Relaxed structures from a DFT study of CH2CHCHCH adsorbed on Mo(110)

They can include metastable forms and reference structures, such as a clean host or a free molecule. Learned potentials proposed many of the starting structures, and made any amorphous part.

A slab (C4H5Mo64), relaxed in rev-vdW-DF2 with the first 32 atoms held:
73
Lattice="10.9074 0 0 -3.6358 10.2836 0 0 0 22.5" pbc="T T F"
Mo 0 0 6
Mo 2.727 0 6
Mo 5.454 0 6
Mo 8.181 0 6
Mo -0.909 2.571 6
Mo 1.818 2.571 6
Mo 4.545 2.571 6
Mo 7.272 2.571 6
Mo -1.818 5.142 6
Mo 0.909 5.142 6
Mo 3.636 5.142 6
Mo 6.363 5.142 6
Mo -2.727 7.713 6
Mo 0 7.713 6
Mo 2.727 7.713 6
Mo 5.454 7.713 6
Mo 0.909 1.285 8.226
Mo 3.636 1.285 8.226
Mo 6.363 1.285 8.226
Mo 9.089 1.285 8.226
Mo 0 3.856 8.226
Mo 2.727 3.856 8.226
Mo 5.454 3.856 8.226
Mo 8.181 3.856 8.226
Mo -0.909 6.427 8.226
Mo 1.818 6.427 8.226
Mo 4.545 6.427 8.226
Mo 7.272 6.427 8.226
Mo -1.818 8.998 8.226
Mo 0.909 8.998 8.226
Mo 3.636 8.998 8.226
Mo 6.363 8.998 8.226
Mo 0.011 0.018 10.446
Mo 4.543 2.553 10.445
Mo -2.712 7.734 10.443
Mo 0.009 7.716 10.448
Mo 2.732 0.003 10.47
Mo 1.816 2.568 10.469
Mo 7.268 2.57 10.459
Mo 9.995 2.573 10.453
Mo 0.907 5.143 10.459
Mo 3.634 5.121 10.454
Mo 6.348 5.147 10.484
Mo 9.078 5.156 10.478
Mo 2.739 7.71 10.469
Mo 5.479 7.702 10.491
Mo 1.821 10.282 10.452
Mo 4.553 10.277 10.464
Mo 0.89 1.262 12.59
Mo 3.646 1.29 12.596
Mo 6.374 1.298 12.596
Mo 9.09 1.284 12.602
Mo 2.712 3.831 12.578
Mo 8.265 3.796 12.594
Mo 0.011 3.857 12.613
Mo 5.496 3.865 12.638
Mo -0.925 6.433 12.617
Mo 1.798 6.433 12.599
Mo 6.329 8.929 12.649
Mo -1.786 8.986 12.581
Mo 0.937 8.991 12.603
Mo 3.632 9.047 12.618
Mo 4.476 6.393 12.7
Mo 7.368 6.435 12.779
C 5.852 5.404 14.158
C 4.928 8.121 14.37
H 5.862 4.368 14.636
H 4.281 7.197 14.589
C 6.353 7.76 14.707
C 6.636 6.346 14.897
H 4.484 8.893 15.027
H 6.922 8.442 15.347
H 7.337 6.039 15.68

A slab (C4H5Mo64), relaxed in rev-vdW-DF2 with the first 32 atoms held:
73
Lattice="10.9074 0 0 -3.6358 10.2836 0 0 0 22.5" pbc="T T F"
Mo 0 0 6
Mo 2.727 0 6
Mo 5.454 0 6
Mo 8.181 0 6
Mo -0.909 2.571 6
Mo 1.818 2.571 6
Mo 4.545 2.571 6
Mo 7.272 2.571 6
Mo -1.818 5.142 6
Mo 0.909 5.142 6
Mo 3.636 5.142 6
Mo 6.363 5.142 6
Mo -2.727 7.713 6
Mo 0 7.713 6
Mo 2.727 7.713 6
Mo 5.454 7.713 6
Mo 0.909 1.285 8.226
Mo 3.636 1.285 8.226
Mo 6.363 1.285 8.226
Mo 9.089 1.285 8.226
Mo 0 3.856 8.226
Mo 2.727 3.856 8.226
Mo 5.454 3.856 8.226
Mo 8.181 3.856 8.226
Mo -0.909 6.427 8.226
Mo 1.818 6.427 8.226
Mo 4.545 6.427 8.226
Mo 7.272 6.427 8.226
Mo -1.818 8.998 8.226
Mo 0.909 8.998 8.226
Mo 3.636 8.998 8.226
Mo 6.363 8.998 8.226
Mo 0.018 0.018 10.437
Mo -2.71 7.733 10.442
Mo 0.003 7.718 10.449
Mo 2.737 -0.001 10.473
Mo 1.817 2.572 10.467
Mo 4.549 2.553 10.456
Mo 7.264 2.569 10.458
Mo 9.991 2.574 10.457
Mo 0.901 5.143 10.457
Mo 3.631 5.131 10.464
Mo 6.356 5.14 10.476
Mo 9.072 5.157 10.479
Mo 2.716 7.72 10.451
Mo 5.476 7.708 10.48
Mo 1.832 10.272 10.47
Mo 4.554 10.272 10.466
Mo 0.908 1.267 12.581
Mo 3.642 1.297 12.604
Mo 6.38 1.295 12.601
Mo 9.082 1.301 12.591
Mo 2.694 3.829 12.579
Mo 8.248 3.81 12.599
Mo 0.005 3.85 12.617
Mo -0.936 6.431 12.608
Mo 1.772 6.426 12.599
Mo 4.437 6.383 12.591
Mo -1.787 8.989 12.589
Mo 0.936 8.989 12.608
Mo 6.338 8.957 12.631
Mo 5.514 3.865 12.65
Mo 3.651 8.989 12.677
Mo 7.308 6.438 12.773
C 5.682 5.537 14.147
H 5.66 4.498 14.626
C 5.247 8.665 14.579
C 6.474 7.848 14.782
H 4.309 8.078 14.763
C 6.53 6.407 14.898
H 5.245 9.573 15.195
H 7.259 8.356 15.351
H 7.225 5.995 15.641

A slab (C4H5Mo64), relaxed in rev-vdW-DF2 with the first 32 atoms held:
73
Lattice="10.9074 0 0 -3.6358 10.2836 0 0 0 22.5" pbc="T T F"
Mo 0 0 6
Mo 2.727 0 6
Mo 5.454 0 6
Mo 8.181 0 6
Mo -0.909 2.571 6
Mo 1.818 2.571 6
Mo 4.545 2.571 6
Mo 7.272 2.571 6
Mo -1.818 5.142 6
Mo 0.909 5.142 6
Mo 3.636 5.142 6
Mo 6.363 5.142 6
Mo -2.727 7.713 6
Mo 0 7.713 6
Mo 2.727 7.713 6
Mo 5.454 7.713 6
Mo 0.909 1.285 8.226
Mo 3.636 1.285 8.226
Mo 6.363 1.285 8.226
Mo 9.089 1.285 8.226
Mo 0 3.856 8.226
Mo 2.727 3.856 8.226
Mo 5.454 3.856 8.226
Mo 8.181 3.856 8.226
Mo -0.909 6.427 8.226
Mo 1.818 6.427 8.226
Mo 4.545 6.427 8.226
Mo 7.272 6.427 8.226
Mo -1.818 8.998 8.226
Mo 0.909 8.998 8.226
Mo 3.636 8.998 8.226
Mo 6.363 8.998 8.226
Mo 5.466 0.029 10.439
Mo 4.559 2.59 10.436
Mo 8.168 7.697 10.44
Mo -0.907 2.567 10.457
Mo 1.831 2.563 10.474
Mo 7.282 2.573 10.464
Mo 0.916 5.131 10.453
Mo 3.621 5.144 10.472
Mo 6.358 5.139 10.464
Mo 9.09 5.136 10.469
Mo -0.001 7.716 10.473
Mo 2.711 7.716 10.479
Mo 5.454 7.709 10.452
Mo -3.627 10.273 10.48
Mo -0.896 10.278 10.487
Mo 4.552 10.278 10.458
Mo -0.938 6.374 12.534
Mo 0.869 1.3 12.649
Mo 6.381 1.272 12.576
Mo 9.089 1.276 12.61
Mo 0.033 3.825 12.611
Mo 5.441 3.822 12.587
Mo 2.704 3.877 12.611
Mo 8.172 3.851 12.596
Mo 4.562 6.419 12.605
Mo 7.251 6.428 12.6
Mo 3.678 8.997 12.586
Mo 6.358 8.989 12.614
Mo 3.637 1.249 12.651
Mo 1.842 6.425 12.684
Mo -1.877 8.966 12.679
Mo 0.921 8.96 12.702
C 2.212 0.404 14.123
C 1.12 7.858 14.646
C -0.154 8.613 14.56
C -0.155 10.089 14.586
H -1.106 8.109 14.839
H 1.618 0.965 14.884
H 0.982 6.778 14.88
H 1.895 8.29 15.293
H 4.087 0.314 15.355

A slab (C4H5Mo64), relaxed in rev-vdW-DF2 with the first 32 atoms held:
73
Lattice="10.9074 0 0 -3.6358 10.2836 0 0 0 22.5" pbc="T T F"
Mo 0 0 6
Mo 2.727 0 6
Mo 5.454 0 6
Mo 8.181 0 6
Mo -0.909 2.571 6
Mo 1.818 2.571 6
Mo 4.545 2.571 6
Mo 7.272 2.571 6
Mo -1.818 5.142 6
Mo 0.909 5.142 6
Mo 3.636 5.142 6
Mo 6.363 5.142 6
Mo -2.727 7.713 6
Mo 0 7.713 6
Mo 2.727 7.713 6
Mo 5.454 7.713 6
Mo 0.909 1.285 8.226
Mo 3.636 1.285 8.226
Mo 6.363 1.285 8.226
Mo 9.089 1.285 8.226
Mo 0 3.856 8.226
Mo 2.727 3.856 8.226
Mo 5.454 3.856 8.226
Mo 8.181 3.856 8.226
Mo -0.909 6.427 8.226
Mo 1.818 6.427 8.226
Mo 4.545 6.427 8.226
Mo 7.272 6.427 8.226
Mo -1.818 8.998 8.226
Mo 0.909 8.998 8.226
Mo 3.636 8.998 8.226
Mo 6.363 8.998 8.226
Mo 5.485 0.026 10.436
Mo 9.076 5.115 10.419
Mo 0.018 7.737 10.441
Mo 8.183 0.001 10.465
Mo -0.907 2.562 10.47
Mo 1.816 2.568 10.456
Mo 4.545 2.574 10.464
Mo 7.272 2.563 10.464
Mo 3.637 5.15 10.458
Mo 6.364 5.146 10.468
Mo 0.899 5.151 10.48
Mo -2.716 7.702 10.482
Mo 2.722 7.724 10.485
Mo 5.457 7.713 10.464
Mo -3.635 10.282 10.459
Mo -0.898 10.281 10.474
Mo 0.918 1.277 12.619
Mo 3.636 1.28 12.6
Mo 6.364 1.267 12.595
Mo 9.101 1.289 12.605
Mo 0.075 3.804 12.619
Mo 2.739 3.852 12.615
Mo 5.441 3.868 12.598
Mo 8.194 3.88 12.601
Mo 1.867 6.366 12.636
Mo 4.568 6.418 12.62
Mo 7.248 6.463 12.635
Mo -1.874 9.015 12.637
Mo 3.612 8.997 12.609
Mo 6.355 9.003 12.615
Mo -0.916 6.358 12.653
Mo 0.884 9.01 12.655
C -0.43 8.064 14.113
C 8.686 5.577 14.466
C 0.076 6.766 14.559
H 8.293 4.553 14.727
C -0.755 5.588 14.703
H -1.28 8.507 14.723
H 1.151 6.647 14.849
H 8.072 6.318 15.021
H -0.282 4.668 15.089

A slab (C4H5Mo64), relaxed in rev-vdW-DF2 with the first 32 atoms held:
73
Lattice="10.9074 0 0 -3.6358 10.2836 0 0 0 22.5" pbc="T T F"
Mo 0 0 6
Mo 2.727 0 6
Mo 5.454 0 6
Mo 8.181 0 6
Mo -0.909 2.571 6
Mo 1.818 2.571 6
Mo 4.545 2.571 6
Mo 7.272 2.571 6
Mo -1.818 5.142 6
Mo 0.909 5.142 6
Mo 3.636 5.142 6
Mo 6.363 5.142 6
Mo -2.727 7.713 6
Mo 0 7.713 6
Mo 2.727 7.713 6
Mo 5.454 7.713 6
Mo 0.909 1.285 8.226
Mo 3.636 1.285 8.226
Mo 6.363 1.285 8.226
Mo 9.089 1.285 8.226
Mo 0 3.856 8.226
Mo 2.727 3.856 8.226
Mo 5.454 3.856 8.226
Mo 8.181 3.856 8.226
Mo -0.909 6.427 8.226
Mo 1.818 6.427 8.226
Mo 4.545 6.427 8.226
Mo 7.272 6.427 8.226
Mo -1.818 8.998 8.226
Mo 0.909 8.998 8.226
Mo 3.636 8.998 8.226
Mo 6.363 8.998 8.226
Mo 2.736 0.032 10.437
Mo 1.833 2.59 10.444
Mo 5.436 7.67 10.412
Mo 0.014 0.001 10.475
Mo -0.899 2.566 10.48
Mo 4.557 2.572 10.474
Mo 7.284 2.569 10.473
Mo 0.898 5.145 10.467
Mo 3.626 5.133 10.467
Mo 6.353 5.129 10.452
Mo 9.082 5.151 10.483
Mo -0.02 7.72 10.477
Mo 2.72 7.712 10.456
Mo 8.163 7.713 10.461
Mo 1.823 10.28 10.453
Mo 4.555 10.276 10.467
Mo 0.897 1.266 12.648
Mo 3.668 1.287 12.578
Mo 6.39 1.275 12.607
Mo 2.707 3.838 12.59
Mo 8.201 3.846 12.604
Mo -0.014 3.854 12.62
Mo 5.465 3.873 12.601
Mo -0.876 6.405 12.649
Mo 1.823 6.422 12.607
Mo 4.553 6.427 12.587
Mo 7.266 6.511 12.646
Mo 0.919 9.003 12.6
Mo 3.623 9.003 12.601
Mo 6.269 8.991 12.597
Mo 9.085 1.306 12.682
Mo -1.736 9.005 12.709
C 10.447 0.089 14.126
C -2.299 7.505 14.399
H 7.554 7.122 14.637
C -2.74 10.118 14.642
H 9.784 0.66 14.832
H -1.566 6.795 14.863
C -2.013 8.873 14.872
H 1.356 0.644 15.238
H -1.139 8.979 15.52
